Relaxed structures from a DFT study of an adlayer of CH3C on Mo(321)

They can include metastable forms and reference structures, such as a clean host or a free molecule. Learned potentials proposed many of the starting structures, and made any amorphous part.

A slab (C28H42Mo66), relaxed in rev-vdW-DF2 with the first 30 atoms held:
136
Lattice="9.9571 0 0 -1.9914 11.1768 0 0 0 25" pbc="T T F"
Mo 0 0 6
Mo 7.966 1.863 6
Mo 5.974 3.726 6
Mo 3.983 5.588 6
Mo 1.991 7.451 6
Mo 0 9.314 6
Mo 2.987 0.532 6.841
Mo 0.996 2.395 6.841
Mo 8.961 4.258 6.841
Mo 6.97 6.121 6.841
Mo 4.978 7.983 6.841
Mo 2.987 9.846 6.841
Mo 5.974 1.065 7.683
Mo 3.983 2.927 7.683
Mo 1.991 4.79 7.683
Mo 0 6.653 7.683
Mo 7.966 8.516 7.683
Mo 5.974 10.379 7.683
Mo 8.961 1.597 8.525
Mo 6.97 3.46 8.525
Mo 4.978 5.322 8.525
Mo 2.987 7.185 8.525
Mo 0.996 9.048 8.525
Mo -0.996 10.911 8.525
Mo 3.983 0.266 9.366
Mo 1.991 2.129 9.366
Mo 0 3.992 9.366
Mo 7.966 5.854 9.366
Mo 5.974 7.717 9.366
Mo 3.983 9.58 9.366
Mo -1.002 8.232 10.138
Mo 6.976 0.811 10.175
Mo 4.963 2.675 10.177
Mo 2.958 4.536 10.201
Mo 0.983 6.378 10.189
Mo 6.986 10.118 10.165
Mo 1.998 8.768 11.01
Mo 0.029 10.667 11.041
Mo 0.044 1.355 11.059
Mo 7.992 3.202 11.086
Mo 5.964 5.045 11.069
Mo 3.971 6.905 11.089
Mo 6.926 7.426 11.838
Mo 4.959 9.31 11.849
Mo 4.975 0.034 11.878
Mo 2.963 1.891 11.924
Mo 8.936 5.561 11.909
Mo 0.968 3.722 11.981
Mo 0.011 7.968 12.618
Mo 8.085 9.696 12.621
Mo 8.183 0.426 12.687
Mo 6.075 2.337 12.7
Mo 4.037 4.17 12.779
Mo 2.041 6.1 12.763
Mo 1.022 10.464 13.503
Mo 2.927 8.679 13.647
Mo 6.9 4.794 13.704
Mo 4.878 6.697 13.654
Mo 0.983 1 13.786
Mo 8.949 2.971 13.975
C 7.302 1.553 14.133
C 1.26 7.408 14.242
C 5.287 3.433 14.292
C 3.287 5.377 14.324
Mo 7.753 7.286 14.325
Mo 5.798 9.188 14.335
C 7.382 10.692 14.326
Mo 3.912 11.157 14.423
Mo 3.859 1.696 14.571
Mo 1.841 3.693 14.588
Mo -0.137 5.699 14.566
C 2.343 0.257 15.229
H 1.971 9.341 15.19
C 1.278 8.385 15.346
C 0.527 2.254 15.443
C 8.357 4.338 15.353
H 4.128 7.148 15.392
H 0.28 8.842 15.433
C 7.619 1.659 15.547
C 3.489 6.197 15.537
C 6.182 7.442 15.53
C 4.083 9.378 15.491
C 5.524 4.054 15.613
H 6.086 5.057 15.555
H 8.662 2.171 15.676
H 2.536 6.633 15.826
C 7.373 10.316 15.791
C -0.995 7.026 15.898
H 7.836 0.705 16.044
C 5.078 0.839 16.003
H 4.562 4.348 16.021
C 1.122 4.991 16.016
H 8.171 9.6 16.001
H 6.935 2.246 16.139
C 3.008 2.783 16.053
H 6.419 9.792 16.16
H 1.609 8.06 16.344
H 6.022 3.461 16.377
H 3.922 5.719 16.42
H 7.449 11.156 16.487
C 0.403 10.91 16.642
C 8.128 4.328 16.85
H 1.295 10.291 16.797
C 0.311 2.077 16.936
C 3.734 9.096 16.929
C 5.992 7.192 17.001
H -0.461 10.307 16.952
H 7.328 5.012 17.15
H 9.327 1.59 17.247
H 3.552 8.039 17.173
H 7.866 3.348 17.278
H 5.006 6.838 17.327
C -0.951 7.512 17.306
H 2.844 9.642 17.266
H 2.498 0.522 17.395
C 5.458 0.915 17.446
H 1.102 1.475 17.38
H 9.017 4.662 17.387
C 1.4 5.408 17.422
H 6.717 6.473 17.395
C 3.131 2.88 17.529
H 0.316 3.038 17.459
H 8.25 8.277 17.543
H 1.178 6.466 17.61
H 0.025 7.957 17.564
H 6.168 8.125 17.563
H 4.555 9.423 17.589
H 6.414 0.408 17.668
H 2.436 5.231 17.743
H 5.55 1.954 17.807
H 3.978 3.548 17.784
H 3.374 1.924 18.013
H 2.254 3.288 18.039
H -1.092 6.683 18.024
H 4.701 0.442 18.096
H 0.772 4.848 18.143

A slab (C30H45Mo66), relaxed in rev-vdW-DF2 with the first 30 atoms held:
141
Lattice="9.9571 0 0 -1.9914 11.1768 0 0 0 25" pbc="T T F"
Mo 0 0 6
Mo 7.966 1.863 6
Mo 5.974 3.726 6
Mo 3.983 5.588 6
Mo 1.991 7.451 6
Mo 0 9.314 6
Mo 2.987 0.532 6.841
Mo 0.996 2.395 6.841
Mo 8.961 4.258 6.841
Mo 6.97 6.121 6.841
Mo 4.978 7.983 6.841
Mo 2.987 9.846 6.841
Mo 5.974 1.065 7.683
Mo 3.983 2.927 7.683
Mo 1.991 4.79 7.683
Mo 0 6.653 7.683
Mo 7.966 8.516 7.683
Mo 5.974 10.379 7.683
Mo 8.961 1.597 8.525
Mo 6.97 3.46 8.525
Mo 4.978 5.322 8.525
Mo 2.987 7.185 8.525
Mo 0.996 9.048 8.525
Mo -0.996 10.911 8.525
Mo 3.983 0.266 9.366
Mo 1.991 2.129 9.366
Mo 0 3.992 9.366
Mo 7.966 5.854 9.366
Mo 5.974 7.717 9.366
Mo 3.983 9.58 9.366
Mo 6.937 0.81 10.189
Mo 4.962 2.678 10.206
Mo 2.955 4.536 10.189
Mo 0.979 6.404 10.206
Mo -1.028 8.261 10.189
Mo 6.954 10.13 10.205
Mo 0.008 1.333 11.005
Mo 5.982 5.059 11.005
Mo 1.999 8.784 11.005
Mo 8.01 3.155 11.063
Mo 4.027 6.88 11.063
Mo 0.044 10.606 11.063
Mo 3.09 1.85 11.884
Mo -0.892 5.575 11.884
Mo 5.082 9.301 11.884
Mo 0.999 3.675 11.975
Mo 6.974 7.401 11.974
Mo 2.991 11.126 11.975
Mo 7.731 0.547 12.73
Mo 5.883 2.566 12.696
Mo 3.748 4.273 12.73
Mo 1.9 6.292 12.696
Mo -0.235 7.999 12.73
Mo 7.874 10.017 12.696
Mo 1.296 1.004 13.458
Mo 7.271 4.729 13.459
Mo 3.288 8.455 13.458
Mo 9.115 2.801 13.652
Mo 5.132 6.527 13.653
Mo 1.148 10.253 13.652
C 9.299 0.64 14.107
C 5.316 4.366 14.107
C 1.334 8.092 14.106
C 6.307 1.247 14.296
C 2.324 4.973 14.297
C 8.298 8.699 14.297
Mo 4.199 1.366 14.845
Mo 0.216 5.091 14.846
Mo 6.19 8.818 14.844
Mo 2.006 2.985 14.904
Mo 7.981 6.711 14.902
Mo 3.997 10.436 14.903
C 2.214 0.568 15.268
C 8.188 4.294 15.268
C 4.206 8.02 15.268
H 6.783 2.964 15.412
H 2.798 6.691 15.412
H -1.185 10.417 15.414
C 9.07 1.112 15.495
H 8.796 2.213 15.536
C 5.087 4.838 15.495
H 4.812 5.938 15.536
C 1.104 8.564 15.494
H 0.829 9.664 15.536
C 6.335 1.998 15.595
C 2.352 5.724 15.595
C -1.632 9.449 15.596
H 8.183 0.634 15.917
H 4.201 4.359 15.917
H 0.218 8.085 15.916
H 5.312 2.341 16.004
H 1.329 6.065 16.005
H 7.302 9.79 16.005
H -0.046 1.069 16.178
H 5.929 4.795 16.178
H 1.945 8.521 16.178
C 3.409 2.612 16.281
C 0.831 3.663 16.311
C -0.575 6.338 16.28
C 6.805 7.388 16.309
C 5.4 10.063 16.28
C 2.823 11.114 16.311
H 6.741 1.497 16.48
H 2.76 5.223 16.48
H -1.224 8.948 16.481
C 3.934 7.695 16.75
C 1.943 0.243 16.75
C 7.916 3.969 16.75
H 0.887 0.151 17.04
H 6.86 3.876 17.039
H 2.877 7.602 17.038
H 8.366 3.018 17.071
H 4.383 6.744 17.07
H 0.401 10.47 17.071
H 2.347 1.017 17.402
H 8.32 4.742 17.403
H 4.337 8.469 17.402
C 3.825 2.967 17.677
C -0.159 6.693 17.676
C 5.816 10.417 17.676
C 0.732 3.52 17.789
C 6.705 7.245 17.786
C 2.723 10.972 17.788
H 4.905 2.826 17.872
H 0.921 6.55 17.872
H 6.897 10.275 17.872
H 7.565 0.282 17.96
H 3.582 4.009 17.96
H -0.402 7.735 17.96
H 0.871 2.474 18.117
H 6.839 6.197 18.113
H 2.861 9.925 18.116
H 5.556 0.365 18.227
H 1.572 4.092 18.227
H 7.547 7.812 18.225
H 3.812 0.184 18.273
H -0.172 3.908 18.274
H 5.802 7.635 18.271
H 3.302 2.33 18.413
H -0.684 6.056 18.412
H 5.293 9.78 18.412

A slab (C30H45Mo66), relaxed in rev-vdW-DF2 with the first 30 atoms held:
141
Lattice="9.9571 0 0 -1.9914 11.1768 0 0 0 25" pbc="T T F"
Mo 0 0 6
Mo 7.966 1.863 6
Mo 5.974 3.726 6
Mo 3.983 5.588 6
Mo 1.991 7.451 6
Mo 0 9.314 6
Mo 2.987 0.532 6.841
Mo 0.996 2.395 6.841
Mo 8.961 4.258 6.841
Mo 6.97 6.121 6.841
Mo 4.978 7.983 6.841
Mo 2.987 9.846 6.841
Mo 5.974 1.065 7.683
Mo 3.983 2.927 7.683
Mo 1.991 4.79 7.683
Mo 0 6.653 7.683
Mo 7.966 8.516 7.683
Mo 5.974 10.379 7.683
Mo 8.961 1.597 8.525
Mo 6.97 3.46 8.525
Mo 4.978 5.322 8.525
Mo 2.987 7.185 8.525
Mo 0.996 9.048 8.525
Mo -0.996 10.911 8.525
Mo 3.983 0.266 9.366
Mo 1.991 2.129 9.366
Mo 0 3.992 9.366
Mo 7.966 5.854 9.366
Mo 5.974 7.717 9.366
Mo 3.983 9.58 9.366
Mo 6.963 0.805 10.177
Mo 4.974 2.678 10.175
Mo 2.98 4.53 10.177
Mo 0.991 6.403 10.176
Mo -1.002 8.256 10.177
Mo 6.966 10.129 10.175
Mo 0.02 1.32 11.067
Mo 7.983 3.181 11.069
Mo 5.995 5.046 11.067
Mo 4 6.906 11.069
Mo 2.012 8.772 11.067
Mo 0.017 10.632 11.069
Mo 2.957 1.867 11.868
Mo 0.966 3.714 11.852
Mo 8.931 5.593 11.868
Mo 6.94 7.439 11.852
Mo 4.949 9.319 11.868
Mo 2.957 11.165 11.852
Mo 8.086 0.484 12.729
Mo 6.101 2.332 12.721
Mo 4.104 4.21 12.729
Mo 2.118 6.058 12.721
Mo 0.121 7.936 12.729
Mo 8.092 9.783 12.721
Mo 0.93 1.105 13.804
Mo 6.904 4.83 13.804
Mo 2.921 8.556 13.804
Mo 8.925 2.981 13.859
Mo 4.942 6.707 13.858
Mo 0.959 10.432 13.858
Mo 3.87 1.804 14.173
Mo -0.113 5.53 14.173
Mo 5.861 9.255 14.173
C 7.234 1.564 14.278
C 3.251 5.29 14.278
C -0.731 9.016 14.278
C 5.283 3.436 14.357
C 1.301 7.162 14.357
C 7.275 10.887 14.357
Mo 1.778 3.648 14.527
Mo 7.752 7.374 14.528
Mo 3.769 11.1 14.527
C 2.484 0.855 15.282
C 8.459 4.58 15.282
C 4.476 8.305 15.282
C 0.428 2.208 15.469
C 6.403 5.934 15.469
C 2.42 9.66 15.47
C 7.594 2.075 15.581
H 8.609 2.666 15.633
C 3.611 5.801 15.581
H 4.627 6.391 15.633
C -0.371 9.527 15.581
H 0.644 10.117 15.633
H 3.661 2.958 15.785
C 4.825 3.083 15.753
H -0.322 6.683 15.785
C 0.842 6.809 15.753
H 5.652 10.408 15.785
C 6.816 10.535 15.753
H 6.909 2.801 16.019
H 2.927 6.526 16.019
H -1.056 10.252 16.019
H 5.274 2.174 16.171
H 1.292 5.901 16.172
H 7.266 9.627 16.172
C 5.853 0.211 16.332
H 7.866 1.315 16.3
C 1.87 3.937 16.332
H 3.885 5.04 16.3
C 7.845 7.662 16.332
H -0.098 8.766 16.3
H 8.856 0.129 16.516
H 4.875 3.853 16.517
H 0.891 7.579 16.516
C 2.757 0.84 16.771
C 8.731 4.564 16.771
C 4.748 8.29 16.771
H 3.793 0.524 16.918
C 0.19 1.84 16.939
H -0.189 4.249 16.918
C 6.164 5.566 16.939
H 5.785 7.974 16.918
C 2.182 9.292 16.939
H 0.331 0.768 17.106
H 6.306 4.494 17.107
H 2.322 8.219 17.107
H 2.666 1.838 17.207
H 8.641 5.563 17.208
H 4.658 9.289 17.207
H 9.157 2.092 17.337
H 5.174 5.817 17.338
H 1.191 9.544 17.338
H 2.121 0.166 17.372
H 8.095 3.89 17.372
H 4.112 7.616 17.372
H 0.88 2.308 17.637
H 6.854 6.035 17.637
H 2.871 9.759 17.638
C 6.098 0.513 17.762
C 2.116 4.238 17.762
C 8.09 7.964 17.762
H 6.244 1.6 17.912
H 2.26 5.326 17.913
H 8.238 9.051 17.912
H 7 0.007 18.166
H 3.019 3.733 18.164
H -0.966 7.457 18.166
H 5.252 0.242 18.419
H 1.272 3.964 18.419
H 7.244 7.694 18.419

A slab (C30H45Mo66), relaxed in rev-vdW-DF2 with the first 30 atoms held:
141
Lattice="9.9571 0 0 -1.9914 11.1768 0 0 0 25" pbc="T T F"
Mo 0 0 6
Mo 7.966 1.863 6
Mo 5.974 3.726 6
Mo 3.983 5.588 6
Mo 1.991 7.451 6
Mo 0 9.314 6
Mo 2.987 0.532 6.841
Mo 0.996 2.395 6.841
Mo 8.961 4.258 6.841
Mo 6.97 6.121 6.841
Mo 4.978 7.983 6.841
Mo 2.987 9.846 6.841
Mo 5.974 1.065 7.683
Mo 3.983 2.927 7.683
Mo 1.991 4.79 7.683
Mo 0 6.653 7.683
Mo 7.966 8.516 7.683
Mo 5.974 10.379 7.683
Mo 8.961 1.597 8.525
Mo 6.97 3.46 8.525
Mo 4.978 5.322 8.525
Mo 2.987 7.185 8.525
Mo 0.996 9.048 8.525
Mo -0.996 10.911 8.525
Mo 3.983 0.266 9.366
Mo 1.991 2.129 9.366
Mo 0 3.992 9.366
Mo 7.966 5.854 9.366
Mo 5.974 7.717 9.366
Mo 3.983 9.58 9.366
Mo 6.941 0.818 10.186
Mo 4.953 2.676 10.204
Mo 2.957 4.532 10.199
Mo 0.964 6.392 10.211
Mo -1.022 8.252 10.185
Mo 6.95 10.134 10.187
Mo 0 1.357 11.014
Mo 5.977 5.046 10.978
Mo 4.028 6.895 11.043
Mo 2.003 8.786 11.005
Mo 0.051 10.602 11.048
Mo 7.989 3.156 11.072
Mo 3.087 1.874 11.892
Mo 1.02 3.658 11.948
Mo -0.926 5.533 11.915
Mo 6.971 7.411 11.924
Mo 5.068 9.336 11.872
Mo 2.992 11.125 11.975
Mo 5.922 2.443 12.693
Mo 1.988 6.278 12.66
Mo -0.247 7.957 12.725
Mo 7.889 9.957 12.656
Mo 7.817 0.543 12.763
Mo 3.905 4.29 12.824
Mo 1.233 0.95 13.428
Mo 7.029 4.692 13.473
Mo 3.289 8.447 13.489
Mo 5.137 6.616 13.563
Mo 1.122 10.234 13.637
Mo 9.101 2.906 14.058
C 1.313 8.044 14.089
C 9.293 0.721 14.215
C 6.319 1.22 14.332
C 2.322 4.974 14.263
C 8.278 8.717 14.281
C 5.2 4.506 14.428
Mo 0.227 5.212 14.642
Mo 2.025 2.96 14.721
Mo 4.178 1.351 14.832
Mo 7.921 6.703 14.786
Mo 6.147 8.817 14.796
Mo 3.959 10.428 14.937
C 2.184 0.541 15.236
C 8.038 4.377 15.276
C 4.156 8.014 15.316
H -1.272 10.442 15.409
H 6.691 2.973 15.468
H 2.887 6.524 15.528
C 1.082 8.54 15.467
H 0.905 9.666 15.499
C 8.982 1.06 15.608
C 6.3 1.973 15.622
C 2.276 5.632 15.612
C -1.681 9.458 15.575
H 8.573 2.119 15.755
H 8.116 0.47 15.93
C 0.535 3.426 15.904
C 5.036 4.719 15.885
H 1.279 6.138 15.886
H 0.155 8.147 15.881
H 7.241 9.748 15.999
H 5.253 2.221 16.067
C -0.603 6.327 16.145
C 3.279 2.589 16.227
H 4.002 4.734 16.187
H 5.497 5.686 16.15
H 1.902 8.451 16.172
H -0.16 1.017 16.322
C 6.815 7.399 16.258
C 5.351 10.02 16.297
C 2.796 11.099 16.344
H 6.727 1.481 16.505
H 5.53 3.987 16.518
H 2.463 5.041 16.515
H -1.258 8.958 16.454
C 1.932 0.177 16.71
C 7.78 4.269 16.781
C 3.885 7.679 16.789
H 0.884 0.107 17.026
H 0.374 10.386 16.999
H 7.487 3.265 17.132
H 7.007 4.957 17.113
H 4.338 6.728 17.095
H 2.827 7.579 17.07
H 2.377 0.905 17.378
C 0.373 3.136 17.377
H 8.662 4.518 17.353
H 4.27 8.45 17.456
C -0.204 6.633 17.559
H 1.122 2.4 17.686
H 9.362 2.725 17.7
C 3.544 2.912 17.667
C 6.76 7.391 17.745
C 5.756 10.367 17.699
H 0.868 6.455 17.77
C 2.698 10.986 17.824
H 4.612 2.857 17.947
H -0.417 7.678 17.852
H 6.838 10.249 17.898
H 7.486 0.229 17.975
H 3.171 3.909 17.972
H 0.557 4.038 17.989
H 7.504 8.127 18.106
H 7.053 6.427 18.19
H 5.809 7.687 18.2
H 2.895 9.956 18.172
H 3.761 0.147 18.3
H 5.489 0.44 18.259
H 3.037 2.199 18.34
H -0.766 6.014 18.279
H 5.241 9.728 18.438
